Relaxed crystal structures

HfZrCuSi4 (Cmcm), relaxed in r2SCAN:
{"group": "Cmcm", "cell": {"a": 3.676, "b": 32.714, "c": 3.666}, "sites": [["Hf", "4c", 0, 0.0461, 0.25], ["Zr", "4c", 0, 0.3242, 0.25], ["Cu", "4c", 0, 0.75, 0.25], ["Si", "4c", 0, 0.2038, 0.25], ["Si", "4c", 0, 0.476, 0.25], ["Si", "4c", 0, 0.6111, 0.25], ["Si", "4c", 0, 0.8887, 0.25]]}

Sc4HfN5 (C2/m), relaxed in r2SCAN:
{"group": "C2/m", "cell": {"a": 10.553, "b": 3.184, "c": 7.796, "beta": 119.56}, "sites": [["Hf", "2a", 0, 0, 0], ["Sc", "4i", 0.1978, 0, 0.7973], ["Sc", "4i", 0.3986, 0, 0.5961], ["N", "2c", 0, 0, 0.5], ["N", "4i", 0.1982, 0, 0.2963], ["N", "4i", 0.4023, 0, 0.0978]]}

Sc2Hf3N5 (C2/m), relaxed in r2SCAN:
{"group": "C2/m", "cell": {"a": 10.589, "b": 3.189, "c": 7.811, "beta": 119.56}, "sites": [["Hf", "2a", 0, 0, 0], ["Sc", "4i", 0.2015, 0, 0.803], ["Hf", "4i", 0.4007, 0, 0.5979], ["N", "2c", 0, 0, 0.5], ["N", "4i", 0.1985, 0, 0.2998], ["N", "4i", 0.4029, 0, 0.1014]]}

Mg2HfIn3 (Cmmm), relaxed in r2SCAN:
{"group": "Cmmm", "cell": {"a": 4.427, "b": 13.495, "c": 4.315}, "sites": [["Mg", "4i", 0, 0.333, 0], ["Hf", "2a", 0, 0, 0], ["In", "2c", 0.5, 0, 0.5], ["In", "4j", 0, 0.1662, 0.5]]}
